Relaxed point defects in Cu2ZnSiTe4 (I-42m)

Each is one defect in a periodic cell, named by the atoms that it adds and removes. Nearby atoms may have rearranged, and its site needn't be the most stable one. Unless it was free, the lattice is the bulk crystal's, which may come from another functional.

Ni in place of one Cu atom (Cu11NiSi6Te24Zn6, charge +1, atomic moments summing to 1.7 μB), relaxed in r2SCAN:
48
Lattice="2.9891 -8.9672 -5.9502 2.9891 8.9672 -5.9502 8.9672 -2.9891 5.9502" pbc="T T T"
Cu 5.977 -2.986 -8.924
Ni 5.914 2.921 -8.91
Te 7.396 -4.539 -7.473
Te 4.525 -1.474 -7.475
Te 10.484 -1.454 -7.499
Te 7.44 1.476 -7.48
Te 4.565 4.536 -7.509
Zn 2.991 2.984 -5.957
Si 5.956 -6.001 -5.941
Zn 8.946 -2.997 -5.947
Si 5.955 0.002 -5.945
Te 13.416 -1.452 -4.463
Te 7.439 -7.411 -4.412
Te 4.48 -4.573 -4.35
Te 10.538 -4.51 -4.419
Te 7.402 -1.453 -4.406
Te 10.505 1.435 -4.407
Te 4.531 1.459 -4.403
Te 7.421 4.53 -4.386
Te 4.536 7.425 -4.399
Cu 5.985 -8.941 -2.979
Cu 8.99 -5.96 -2.992
Cu 5.963 -3.012 -2.972
Cu 11.991 -2.985 -2.958
Cu 3 -0.006 -2.984
Cu 8.96 -0.014 -2.983
Cu 5.973 2.99 -2.951
Cu 11.96 2.98 -2.976
Te 10.421 -7.526 -1.56
Te 7.538 -4.436 -1.552
Te 1.544 1.533 -1.565
Te 10.415 4.427 -1.553
Te 4.445 -1.539 -1.535
Te 10.417 -1.544 -1.548
Te 7.521 1.534 -1.546
Si 8.947 -8.948 -0.03
Zn 11.925 -5.993 0.022
Zn 6.002 -5.947 0.02
Si 3.016 -2.973 0.02
Si 8.966 -2.979 -0.002
Zn 0.03 -0.03 -0.033
Zn 5.984 0.001 0.004
Si 8.968 2.984 -0.007
Te 10.406 -4.427 1.543
Te 7.524 -1.539 1.54
Te 10.428 1.549 1.529
Cu 5.975 -2.981 2.98
Cu 8.983 0.003 2.96

Ni in place of one Cu atom (Cu11NiSi6Te24Zn6, charge +3), relaxed in r2SCAN:
48
Lattice="2.9891 -8.9672 -5.9502 2.9891 8.9672 -5.9502 8.9672 -2.9891 5.9502" pbc="T T T"
Cu 6.011 -2.997 -8.942
Ni 5.937 2.935 -8.922
Te 7.416 -4.55 -7.481
Te 4.543 -1.499 -7.489
Te 10.469 -1.461 -7.519
Te 7.423 1.505 -7.505
Te 4.582 4.494 -7.546
Si 5.96 -6.011 -5.955
Si 5.978 -0.015 -5.969
Zn 2.998 2.958 -5.97
Zn 8.961 -3.01 -5.95
Te 7.454 -7.406 -4.417
Te 10.567 -4.516 -4.441
Te 7.404 -1.481 -4.402
Te 13.453 -1.418 -4.441
Te 4.546 1.441 -4.428
Te 10.518 1.431 -4.406
Te 7.425 4.536 -4.398
Te 4.546 7.435 -4.403
Te 4.457 -4.592 -4.349
Cu 5.99 -8.918 -2.99
Cu 9.015 -5.949 -2.992
Cu 5.948 -3.027 -2.983
Cu 12.022 -2.999 -2.97
Cu 3.002 -0.001 -2.989
Cu 8.97 -0.02 -3
Cu 5.989 2.967 -2.975
Te 10.432 -7.543 -1.558
Te 7.53 -4.454 -1.559
Te 10.429 -1.553 -1.57
Te 1.536 1.525 -1.571
Te 7.531 1.521 -1.553
Te 10.443 4.432 -1.563
Te 4.458 -1.538 -1.537
Si 8.944 -8.969 -0.037
Zn 5.998 -5.965 0.018
Zn 11.921 -6.003 0.014
Si 3 -2.989 -0.003
Si 8.969 -2.987 -0.022
Zn 0.027 -0.024 -0.018
Zn 5.996 -0.002 0.006
Si 8.995 2.973 -0.029
Te 10.417 -4.429 1.528
Te 7.533 -1.549 1.538
Te 10.453 1.536 1.522
Cu 8.989 0.004 2.944
Cu 9 -5.99 2.968
Cu 5.98 -2.987 2.977

Ni in place of one Cu atom (Cu11NiSi6Te24Zn6, atomic moments summing to 0.9 μB), relaxed in r2SCAN:
48
Lattice="2.9891 -8.9672 -5.9502 2.9891 8.9672 -5.9502 8.9672 -2.9891 5.9502" pbc="T T T"
Cu 5.98 -2.982 -8.924
Te 7.431 -4.539 -7.507
Te 4.529 -1.458 -7.487
Te 10.494 -1.433 -7.509
Te 7.375 1.504 -7.517
Te 4.574 4.46 -7.515
Si 5.974 -5.97 -5.962
Zn 8.959 -2.987 -5.967
Si 5.969 0.006 -5.956
Zn 2.995 2.984 -5.953
Zn 2.985 -8.945 -5.938
Zn 3 -2.997 -5.924
Te 7.426 -7.409 -4.419
Te 4.544 -4.536 -4.382
Te 10.518 -4.523 -4.427
Te 7.427 -1.441 -4.427
Te 13.397 -1.435 -4.38
Te 4.533 1.443 -4.409
Te 10.508 1.443 -4.425
Te 7.435 4.53 -4.409
Te 4.537 7.426 -4.418
Cu 5.957 -8.928 -2.97
Ni 2.991 -5.976 -3.022
Cu 8.983 -5.974 -2.989
Cu 6.001 -2.984 -2.976
Cu 11.955 -2.996 -2.968
Cu 2.996 -0.006 -2.979
Cu 8.971 -0.009 -2.985
Cu 5.992 2.977 -2.983
Cu 11.979 2.952 -2.961
Cu 8.968 5.979 -2.965
Te 7.54 -4.432 -1.551
Te 1.546 1.538 -1.551
Te 10.431 -7.518 -1.543
Te 10.413 -1.551 -1.541
Te 4.441 -1.549 -1.544
Te 7.528 1.533 -1.547
Te 10.433 4.424 -1.544
Si 8.976 -8.962 -0.011
Zn 5.98 -5.975 -0.024
Si 2.999 -2.996 -0.003
Si 8.968 -2.986 0.008
Zn 5.967 0.002 -0.004
Si 8.971 2.986 -0.004
Te 10.409 -4.436 1.549
Te 7.517 -1.538 1.538
Te 10.423 1.548 1.533
Cu 8.98 -0.001 2.968

Ni in place of one Cu atom (Cu11NiSi6Te24Zn6, charge +2, atomic moments summing to 0.9 μB), relaxed in r2SCAN:
48
Lattice="2.9891 -8.9672 -5.9502 2.9891 8.9672 -5.9502 8.9672 -2.9891 5.9502" pbc="T T T"
Cu 5.978 -2.981 -8.927
Ni 5.918 2.917 -8.91
Te 7.396 -4.536 -7.47
Te 4.521 -1.474 -7.475
Te 10.478 -1.457 -7.505
Te 7.444 1.481 -7.477
Te 4.563 4.527 -7.515
Zn 2.997 2.983 -5.952
Si 5.954 -6.002 -5.943
Zn 8.949 -2.996 -5.947
Si 5.959 0.004 -5.948
Te 13.416 -1.449 -4.462
Te 7.441 -7.412 -4.413
Te 10.538 -4.509 -4.418
Te 7.399 -1.458 -4.406
Te 10.509 1.434 -4.404
Te 4.531 1.454 -4.399
Te 7.421 4.535 -4.383
Te 4.541 7.426 -4.395
Te 4.476 -4.577 -4.349
Cu 5.987 -8.934 -2.982
Cu 8.989 -5.954 -2.995
Cu 5.956 -3.012 -2.974
Cu 11.992 -2.98 -2.962
Cu 2.996 -0.006 -2.984
Cu 8.96 -0.014 -2.988
Cu 5.973 2.994 -2.955
Te 10.421 -7.521 -1.56
Te 7.528 -4.441 -1.55
Te 1.534 1.529 -1.564
Te 10.422 4.43 -1.551
Te 4.445 -1.536 -1.532
Te 10.42 -1.539 -1.546
Te 7.518 1.532 -1.548
Si 8.944 -8.952 -0.036
Zn 11.928 -5.993 0.026
Zn 6.002 -5.949 0.032
Si 3.011 -2.978 0.015
Si 8.968 -2.981 -0.007
Zn 0.033 -0.032 -0.024
Zn 5.99 -0.001 0.008
Si 8.971 2.988 -0.012
Te 10.404 -4.43 1.544
Te 7.525 -1.545 1.542
Te 10.428 1.548 1.528
Cu 8.972 -5.987 2.972
Cu 5.978 -2.98 2.98
Cu 8.981 0.005 2.956

Ni in place of one Cu atom (Cu31NiSi16Te64Zn16, charge -1), relaxed in r2SCAN:
128
Lattice="0 -11.9562 -11.9004 -11.9562 0 -11.9004 11.9562 0 -11.9004" pbc="T T T"
Cu 2.971 -11.938 -32.712
Te 1.402 -10.447 -31.368
Si 0.03 -11.935 -29.777
Zn 2.954 -8.992 -29.779
Te -1.443 -10.513 -28.225
Te 4.526 -10.51 -28.218
Te 1.44 -7.418 -28.228
Cu -2.985 -11.952 -26.782
Cu 0.001 -8.966 -26.79
Cu 5.972 -8.968 -26.779
Cu 2.98 -5.98 -26.783
Te -4.434 -10.414 -25.343
Te 1.539 -10.413 -25.348
Te 7.506 -10.419 -25.343
Te -1.54 -7.522 -25.346
Te 4.432 -7.517 -25.344
Te 1.541 -4.435 -25.344
Zn -5.991 -11.94 -23.786
Zn 11.929 -11.919 -23.763
Si -2.991 -8.964 -23.806
Si 2.987 -8.969 -23.807
Si 8.988 -9.002 -23.78
Zn -0.003 -5.976 -23.799
Zn 5.985 -5.984 -23.792
Si 2.981 -2.985 -23.797
Te -7.535 -10.403 -22.261
Te -1.547 -10.411 -22.259
Te 4.432 -10.409 -22.259
Te -4.433 -7.524 -22.256
Te 1.545 -7.523 -22.259
Te 7.528 -7.526 -22.264
Te -1.546 -4.431 -22.261
Te 4.436 -4.432 -22.261
Te 1.543 -1.538 -22.256
Te 10.466 -10.369 -22.179
Cu 8.983 -11.944 -20.833
Cu -5.984 -8.968 -20.825
Cu 0 -8.967 -20.824
Cu 5.983 -8.966 -20.826
Cu -2.988 -5.976 -20.824
Cu 2.992 -5.977 -20.824
Cu 8.978 -5.991 -20.815
Cu -0.001 -2.984 -20.824
Cu 5.976 -2.987 -20.819
Te 10.551 -7.48 -19.468
Te -4.532 -10.507 -19.388
Te 1.449 -10.509 -19.388
Te 7.431 -10.508 -19.394
Te -7.431 -7.424 -19.394
Te -1.446 -7.424 -19.388
Te 4.535 -7.425 -19.388
Te -4.53 -4.529 -19.389
Te 1.448 -4.53 -19.391
Te 7.431 -4.534 -19.393
Te -1.445 -1.445 -19.385
Te 4.523 -1.438 -19.393
Si 5.98 -11.949 -17.858
Zn 9.002 -8.938 -17.879
Si -5.984 -5.982 -17.857
Si 5.981 -5.973 -17.85
Si 11.922 -5.996 -17.878
Si 5.973 0 -17.851
Si -0.005 -11.954 -17.849
Zn -2.99 -8.968 -17.84
Zn 2.991 -8.963 -17.84
Si 0.003 -5.977 -17.849
Zn -2.982 -2.984 -17.847
Zn 2.99 -2.983 -17.842
Zn 8.966 -2.99 -17.842
Te -1.444 -10.512 -16.299
Te 4.533 -10.514 -16.303
Te -4.535 -7.419 -16.305
Te 1.444 -7.422 -16.301
Te 7.429 -7.422 -16.32
Te -7.422 -4.534 -16.308
Te -1.444 -4.538 -16.303
Te 4.533 -4.531 -16.311
Te 10.509 -4.524 -16.304
Te 1.445 -1.451 -16.305
Te -4.537 -1.441 -16.309
Te 7.421 -1.444 -16.311
Cu 2.983 -11.95 -14.865
Cu 0.001 -8.966 -14.859
Cu 5.985 -8.963 -14.88
Cu -2.984 -5.984 -14.864
Cu 2.994 -5.977 -14.87
Cu 8.966 -5.976 -14.878
Cu -5.979 -2.987 -14.872
Cu 0.005 -2.996 -14.867
Cu 5.979 -2.988 -14.874
Cu 11.952 -2.98 -14.868
Cu 2.99 -0.002 -14.876
Cu 8.961 -0.001 -14.87
Te 1.543 -10.41 -13.422
Te -1.542 -7.522 -13.421
Te 4.45 -7.514 -13.441
Te -4.434 -4.433 -13.44
Te 1.545 -4.443 -13.429
Te 7.519 -4.439 -13.44
Te -7.521 -1.54 -13.437
Te -1.541 -1.541 -13.444
Te 4.439 -1.539 -13.439
Te 10.412 -1.535 -13.428
Si 2.962 -8.927 -11.878
Zn 0.026 -6.011 -11.863
Zn 5.976 -5.977 -11.899
Si -2.986 -2.989 -11.897
Si 2.992 -2.99 -11.907
Si 8.962 -2.986 -11.906
Zn 0.002 -0.001 -11.898
Zn 5.982 0 -11.899
Te -1.548 -4.437 -10.357
Te 4.43 -4.434 -10.359
Te -4.439 -1.541 -10.36
Te 1.545 -1.548 -10.359
Te 7.528 -1.54 -10.356
Te 1.487 -7.56 -10.276
Ni -0.004 -8.963 -8.93
Cu 2.98 -5.988 -8.936
Cu 0 -2.995 -8.924
Cu 5.978 -2.988 -8.929
Cu -2.991 0 -8.922
Cu 2.99 -0.001 -8.924
Te 1.447 -4.534 -7.487
Te -1.446 -1.448 -7.492
Te 4.53 -1.449 -7.488
Zn 2.978 -2.994 -5.948
Te 1.443 -1.439 -4.405

Sb in place of one Te atom (Cu32SbSi16Te63Zn16, charge -1), relaxed in r2SCAN:
128
Lattice="0 -11.9562 -11.9004 -11.9562 0 -11.9004 11.9562 0 -11.9004" pbc="T T T"
Zn 0.003 -11.952 -35.65
Cu 0 -8.953 -32.703
Sb 1.463 -10.495 -31.391
Si 0.054 -11.903 -29.821
Zn 2.894 -9.063 -29.804
Zn -2.96 -8.984 -29.731
Si -0.002 -5.989 -29.742
Te -1.439 -10.538 -28.213
Te 4.534 -10.513 -28.209
Te 1.447 -7.423 -28.209
Cu -5.976 -8.968 -26.773
Cu -0.004 -8.973 -26.793
Cu -2.989 -5.982 -26.773
Cu -0.004 -2.989 -26.769
Te 1.541 -10.418 -25.354
Te 7.506 -10.418 -25.354
Te 1.539 -4.452 -25.354
Te -4.431 -10.416 -25.343
Te -1.538 -7.528 -25.343
Te 4.435 -7.525 -25.346
Zn -5.983 -11.944 -23.795
Si -8.967 -8.967 -23.792
Si -2.993 -8.965 -23.805
Si 2.984 -8.973 -23.811
Si 8.962 -8.991 -23.803
Zn -5.978 -5.98 -23.792
Zn -0.004 -5.979 -23.803
Zn 5.975 -5.982 -23.795
Si 2.964 -2.994 -23.803
Te -7.519 -10.417 -22.259
Te -1.548 -10.414 -22.262
Te 4.432 -10.412 -22.261
Te -4.435 -7.526 -22.252
Te 1.545 -7.526 -22.26
Te 7.524 -7.528 -22.263
Te -1.54 -4.431 -22.262
Te 4.429 -4.433 -22.264
Te 10.416 -10.387 -22.234
Te 1.566 -1.544 -22.235
Cu -5.99 -8.963 -20.816
Cu -0.002 -8.97 -20.826
Cu 5.979 -8.97 -20.823
Cu -8.96 -5.989 -20.816
Cu -2.987 -5.976 -20.827
Cu 2.988 -5.978 -20.823
Cu -0.005 -2.979 -20.819
Cu -2.976 -0.002 -20.819
Cu 3 -0.007 -20.803
Te -4.537 -10.512 -19.387
Te 1.447 -10.511 -19.39
Te 7.43 -10.51 -19.389
Te -7.434 -7.435 -19.363
Te -1.448 -7.428 -19.39
Te 4.532 -7.426 -19.388
Te 10.5 -7.414 -19.388
Te -4.525 -4.527 -19.389
Te 1.447 -4.528 -19.389
Te 7.425 -4.535 -19.391
Te -1.452 -1.453 -19.372
Te 4.545 -1.459 -19.39
Si 5.98 -11.955 -17.853
Si -5.982 -5.983 -17.868
Si 0 -5.976 -17.853
Zn -2.978 -2.978 -17.852
Zn -2.997 -8.97 -17.846
Zn 2.99 -8.967 -17.843
Si 5.979 -5.978 -17.849
Zn -8.968 -2.996 -17.845
Zn 2.975 -2.96 -17.831
Zn 8.965 -2.992 -17.845
Si 5.967 -0.003 -17.844
Te -1.446 -10.515 -16.305
Te 4.532 -10.516 -16.304
Te -4.537 -7.42 -16.312
Te 1.442 -7.424 -16.307
Te 7.425 -7.427 -16.312
Te -7.418 -4.539 -16.31
Te -1.446 -4.542 -16.305
Te 4.53 -4.534 -16.311
Te 10.507 -4.531 -16.307
Te -4.54 -1.446 -16.306
Te 1.421 -1.44 -16.314
Te 7.426 -1.45 -16.31
Cu -5.982 -8.969 -14.884
Cu 0 -8.971 -14.867
Cu -8.967 -5.984 -14.882
Cu -2.99 -5.986 -14.873
Cu 2.99 -5.979 -14.873
Cu -5.984 -2.99 -14.872
Cu 0.001 -2.99 -14.88
Cu 5.977 -2.99 -14.873
Cu -8.97 -0.001 -14.866
Cu -2.989 -0.002 -14.879
Cu 2.985 -0.009 -14.892
Cu 8.966 -0.006 -14.87
Te 1.539 -10.418 -13.428
Te -1.547 -7.527 -13.434
Te 4.438 -7.522 -13.439
Te -4.436 -4.438 -13.442
Te 1.543 -4.432 -13.443
Te 7.52 -4.438 -13.438
Te -7.525 -1.548 -13.433
Te -1.542 -1.545 -13.448
Te 4.432 -1.542 -13.442
Te 10.423 -1.534 -13.424
Zn 0.01 -5.982 -11.898
Si -2.988 -2.987 -11.905
Si 2.993 -2.994 -11.905
Si 8.966 -2.988 -11.901
Zn 0.002 0 -11.905
Zn 5.978 -0.004 -11.902
Te 1.541 -7.516 -10.361
Te -1.545 -4.435 -10.362
Te 4.433 -4.435 -10.353
Te -4.434 -1.546 -10.36
Te 1.545 -1.549 -10.361
Te 7.527 -1.539 -10.359
Cu -2.991 -5.976 -8.927
Cu -5.973 -2.996 -8.929
Cu 0.002 -2.994 -8.922
Cu 5.982 -2.987 -8.926
Cu -2.992 0 -8.922
Cu 2.99 -0.003 -8.925
Te 1.447 -4.538 -7.486
Te -1.446 -1.449 -7.492
Te 4.531 -1.449 -7.489
Si -0.003 -0.002 -5.951
Te 1.442 -1.445 -4.406

Sb in place of one Te atom (Cu32SbSi16Te63Zn16, charge +1), relaxed in r2SCAN:
128
Lattice="0 -11.9562 -11.9004 -11.9562 0 -11.9004 11.9562 0 -11.9004" pbc="T T T"
Zn -0.007 -11.946 -35.67
Sb 1.451 -10.502 -31.403
Si 0.056 -11.893 -29.795
Zn 2.902 -9.06 -29.812
Zn -2.967 -8.983 -29.729
Si -0.003 -5.992 -29.741
Te -1.45 -10.534 -28.2
Te 4.521 -10.506 -28.208
Te 1.449 -7.437 -28.211
Cu -0.007 -8.973 -26.781
Cu 5.969 -8.967 -26.773
Cu -2.994 -5.984 -26.77
Cu 2.982 -5.988 -26.771
Te 7.5 -10.422 -25.35
Te -4.436 -10.416 -25.343
Te 1.538 -10.419 -25.342
Te -1.542 -7.524 -25.337
Te 4.433 -7.521 -25.334
Te 1.529 -4.452 -25.348
Zn -5.976 -11.955 -23.8
Si -8.97 -8.968 -23.796
Si -2.996 -8.967 -23.798
Si 2.982 -8.972 -23.795
Si 8.952 -8.983 -23.8
Zn -5.982 -5.98 -23.794
Zn -0.007 -5.98 -23.795
Zn 5.968 -5.972 -23.778
Si 2.963 -2.991 -23.797
Te -7.516 -10.426 -22.266
Te -1.554 -10.42 -22.255
Te 4.43 -10.419 -22.252
Te 1.535 -7.527 -22.251
Te 7.512 -7.527 -22.254
Te -1.544 -4.433 -22.255
Te 4.417 -4.432 -22.25
Te 10.411 -10.39 -22.237
Te -4.444 -7.523 -22.249
Te 1.549 -1.534 -22.236
Cu -8.961 -11.953 -20.82
Cu -5.994 -8.965 -20.815
Cu -0.009 -8.975 -20.82
Cu 5.973 -8.974 -20.815
Cu -8.964 -5.99 -20.814
Cu -2.993 -5.977 -20.821
Cu 2.979 -5.982 -20.814
Cu 8.958 -5.985 -20.811
Cu -5.978 -2.99 -20.822
Cu -0.013 -2.977 -20.815
Cu 5.971 -2.997 -20.813
Cu -2.98 -0.005 -20.815
Te -4.543 -10.512 -19.387
Te 1.443 -10.512 -19.386
Te 7.427 -10.513 -19.386
Te -7.438 -7.436 -19.367
Te -1.454 -7.429 -19.389
Te 4.525 -7.429 -19.386
Te 10.498 -7.421 -19.386
Te -4.528 -4.525 -19.387
Te 1.439 -4.527 -19.389
Te 7.417 -4.537 -19.387
Te 4.535 -1.456 -19.389
Te -1.445 -1.441 -19.37
Si -5.984 -5.98 -17.854
Zn -3 -8.973 -17.849
Zn 2.985 -8.967 -17.841
Si -0.008 -5.976 -17.848
Si 5.971 -5.979 -17.843
Zn -2.98 -2.97 -17.849
Zn 2.967 -2.961 -17.834
Zn 8.96 -2.995 -17.846
Si -5.981 -0.002 -17.846
Si 5.963 -0.002 -17.84
Te -1.455 -10.515 -16.303
Te 4.524 -10.516 -16.303
Te -4.539 -7.427 -16.308
Te 1.435 -7.426 -16.304
Te 7.42 -7.429 -16.308
Te -7.433 -4.539 -16.306
Te -1.458 -4.536 -16.302
Te 4.521 -4.53 -16.309
Te 10.502 -4.536 -16.305
Te -4.544 -1.455 -16.299
Te 7.419 -1.453 -16.306
Te 1.418 -1.444 -16.304
Cu -0.007 -8.973 -14.867
Cu 5.974 -8.97 -14.873
Cu -2.997 -5.985 -14.866
Cu 2.983 -5.978 -14.874
Cu -5.991 -2.998 -14.862
Cu -0.008 -2.993 -14.868
Cu 5.97 -2.992 -14.87
Cu 11.945 -2.994 -14.867
Cu -8.977 -0.006 -14.868
Cu -2.996 -0.01 -14.867
Cu 2.98 -0.008 -14.882
Cu 8.959 -0.008 -14.869
Te 1.535 -10.418 -13.435
Te -1.55 -7.526 -13.434
Te 4.435 -7.518 -13.443
Te -4.443 -4.442 -13.434
Te 1.539 -4.435 -13.441
Te 7.513 -4.44 -13.44
Te -7.53 -1.546 -13.434
Te -1.549 -1.549 -13.436
Te 4.429 -1.542 -13.437
Te 10.414 -1.538 -13.43
Zn -0.001 -5.977 -11.898
Si -2.994 -2.994 -11.889
Si 2.986 -2.994 -11.896
Si 8.961 -2.99 -11.898
Zn -0.003 -0.003 -11.894
Zn 5.972 -0.004 -11.897
Te 1.532 -7.514 -10.362
Te -1.551 -4.445 -10.351
Te -4.444 -1.551 -10.351
Te 1.537 -1.551 -10.35
Te 7.521 -1.538 -10.353
Te 4.433 -4.44 -10.348
Cu 0 -8.96 -8.918
Cu -0.007 -3 -8.915
Cu -3 -0.006 -8.914
Cu 2.983 -0.006 -8.917
Te 1.444 -4.54 -7.486
Te -1.452 -1.452 -7.488
Te 4.528 -1.451 -7.488
Zn 2.98 -2.994 -5.948
Si -0.007 -0.003 -5.945
Te 1.437 -1.452 -4.404

Sb in place of one Te atom (Cu32SbSi16Te63Zn16, atomic moments summing to 0.8 μB), relaxed in r2SCAN:
128
Lattice="0 -11.9562 -11.9004 -11.9562 0 -11.9004 11.9562 0 -11.9004" pbc="T T T"
Zn -0.003 -11.947 -35.664
Cu -0.002 -8.958 -32.711
Sb 1.456 -10.498 -31.398
Si 0.056 -11.897 -29.808
Zn 2.899 -9.058 -29.814
Zn -2.962 -8.981 -29.733
Si -0.003 -5.99 -29.743
Te -1.445 -10.535 -28.208
Te 4.525 -10.508 -28.212
Te 1.448 -7.431 -28.214
Cu -0.005 -8.973 -26.789
Cu 5.97 -8.968 -26.78
Cu -2.992 -5.983 -26.773
Cu 2.984 -5.986 -26.778
Te 7.502 -10.421 -25.353
Te 1.534 -4.452 -25.351
Te -4.433 -10.416 -25.344
Te 1.54 -10.417 -25.348
Te -1.541 -7.526 -25.341
Te 4.433 -7.522 -25.342
Zn -5.978 -11.949 -23.799
Si -8.97 -8.967 -23.794
Si -2.994 -8.966 -23.802
Si 2.983 -8.971 -23.803
Si 8.957 -8.987 -23.803
Zn -5.98 -5.979 -23.794
Zn -0.006 -5.981 -23.8
Zn 5.972 -5.977 -23.788
Si 2.965 -2.993 -23.801
Te -7.519 -10.423 -22.263
Te -1.55 -10.417 -22.259
Te 4.431 -10.414 -22.257
Te -4.441 -7.525 -22.252
Te 1.54 -7.526 -22.256
Te 7.519 -7.527 -22.259
Te -1.543 -4.432 -22.259
Te 4.424 -4.433 -22.257
Te 10.413 -10.389 -22.236
Te 1.557 -1.538 -22.238
Cu -5.994 -8.964 -20.817
Cu -0.006 -8.971 -20.824
Cu 5.976 -8.971 -20.82
Cu -8.964 -5.99 -20.816
Cu -2.991 -5.976 -20.825
Cu 2.983 -5.979 -20.819
Cu 8.961 -5.979 -20.82
Cu -0.009 -2.978 -20.819
Cu 5.976 -2.994 -20.82
Cu -2.978 -0.004 -20.818
Cu 2.994 -0.002 -20.813
Te -4.542 -10.513 -19.388
Te 1.445 -10.511 -19.39
Te 7.428 -10.511 -19.388
Te -7.435 -7.434 -19.367
Te -1.452 -7.428 -19.39
Te 4.529 -7.427 -19.388
Te 10.499 -7.416 -19.389
Te -4.526 -4.525 -19.388
Te 1.442 -4.526 -19.389
Te 7.421 -4.535 -19.39
Te 4.537 -1.456 -19.391
Te -1.447 -1.446 -19.373
Si -5.983 -5.98 -17.861
Si -0.005 -5.976 -17.851
Zn -2.977 -2.972 -17.852
Zn -2.999 -8.972 -17.849
Zn 2.988 -8.967 -17.843
Si 5.975 -5.978 -17.847
Zn 2.973 -2.961 -17.833
Zn 8.962 -2.993 -17.845
Si 5.963 -0.002 -17.843
Te -1.451 -10.515 -16.305
Te 4.529 -10.515 -16.304
Te -4.538 -7.423 -16.31
Te 1.438 -7.424 -16.307
Te 7.423 -7.428 -16.311
Te -7.427 -4.538 -16.309
Te -1.453 -4.538 -16.304
Te 4.525 -4.533 -16.31
Te 10.505 -4.534 -16.306
Te -4.541 -1.451 -16.303
Te 7.421 -1.451 -16.308
Te 1.421 -1.441 -16.309
Cu -0.004 -8.971 -14.869
Cu 5.977 -8.968 -14.873
Cu -2.994 -5.985 -14.869
Cu 2.986 -5.979 -14.873
Cu -5.988 -2.993 -14.868
Cu -0.004 -2.99 -14.875
Cu 5.972 -2.991 -14.873
Cu 11.948 -2.992 -14.869
Cu -8.973 -0.003 -14.868
Cu -2.992 -0.005 -14.874
Cu 2.983 -0.006 -14.888
Cu 8.962 -0.007 -14.87
Te 1.537 -10.417 -13.433
Te -1.548 -7.526 -13.435
Te 4.436 -7.519 -13.44
Te -4.44 -4.439 -13.439
Te 1.54 -4.433 -13.442
Te 7.516 -4.439 -13.441
Te -7.527 -1.546 -13.433
Te -1.545 -1.546 -13.442
Te 4.43 -1.542 -13.441
Te 10.418 -1.536 -13.428
Zn 0.003 -5.979 -11.898
Si -2.992 -2.99 -11.898
Si 2.988 -2.993 -11.901
Si 8.963 -2.989 -11.901
Zn 0 -0.001 -11.899
Zn 5.974 -0.004 -11.9
Te 1.533 -7.516 -10.361
Te -1.549 -4.439 -10.357
Te 4.432 -4.438 -10.351
Te 1.54 -1.55 -10.355
Te -4.44 -1.549 -10.356
Te 7.523 -1.539 -10.357
Cu -0.004 -2.997 -8.919
Cu 5.98 -2.989 -8.925
Cu -2.997 -0.002 -8.919
Cu 2.986 -0.004 -8.923
Te 1.445 -4.538 -7.486
Te -1.45 -1.449 -7.491
Te 4.53 -1.449 -7.489
Zn 2.984 -2.994 -5.947
Si -0.005 -0.001 -5.949
Si 5.978 0 -5.949
Te 1.439 -1.448 -4.405

One Te vacancy (Cu16Si8Te31Zn8), relaxed in HSE06+D3(BJ):
63
Lattice="-11.7681 0 0 -11.7681 -11.7681 0 5.8841 5.8841 11.7882" pbc="T T T"
Si -14.703 -8.84 0.002
Zn -11.766 -5.875 0.012
Si -2.97 -2.97 0.028
Si -8.84 -2.935 0.002
Zn -5.875 0.002 0.012
Te -13.327 -10.316 1.515
Te -19.17 -10.196 1.517
Te -16.113 -7.403 1.499
Te -10.196 -7.402 1.517
Te -13.307 -4.381 1.531
Te -7.403 -4.345 1.499
Te -10.316 -1.559 1.515
Te -4.381 -1.539 1.531
Cu -11.903 -8.693 2.755
Cu -8.693 -0.135 2.755
Cu -17.61 -8.817 2.955
Cu -14.692 -5.929 2.996
Cu -8.817 -5.842 2.955
Cu -11.836 -2.949 2.999
Cu -5.929 -2.924 2.996
Cu -2.949 -0.068 2.999
Te -13.177 -7.377 4.438
Te -7.257 -7.257 4.353
Te -10.356 -4.462 4.395
Te -4.437 -4.437 4.391
Te -7.377 -1.409 4.438
Te -1.334 -1.334 4.447
Te -4.462 1.412 4.395
Si 0.315 0.315 5.616
Si -11.766 -5.885 5.884
Si -5.849 -5.849 5.91
Zn -2.869 -2.869 5.873
Si -5.885 0.002 5.884
Zn -8.901 -2.925 5.993
Zn -2.925 2.867 5.993
Zn -8.597 -8.597 6.091
Te -16.258 -7.323 7.415
Te -10.412 -7.344 7.424
Te -13.195 -4.493 7.396
Te -7.323 -4.49 7.415
Te -10.442 -1.362 7.351
Te -4.493 -1.427 7.396
Te -1.362 1.327 7.351
Te -7.344 1.357 7.424
Cu -14.72 -5.907 8.836
Cu -8.855 -5.922 8.844
Cu -5.907 -2.951 8.836
Cu -11.778 -2.939 8.806
Cu -2.939 -0.01 8.806
Cu -5.922 2.913 8.844
Cu -8.886 -0.083 8.855
Cu -0.083 2.883 8.855
Te -10.251 -4.351 10.269
Te -4.367 -4.367 10.266
Te -7.4 -1.532 10.298
Te -1.533 -1.533 10.258
Te -4.351 1.518 10.269
Te 1.518 1.518 10.27
Te 4.328 4.328 10.293
Te -1.532 4.368 10.298
Zn -5.898 -5.898 11.758
Si -2.945 -2.945 11.76
Zn -0.007 -0.007 11.77
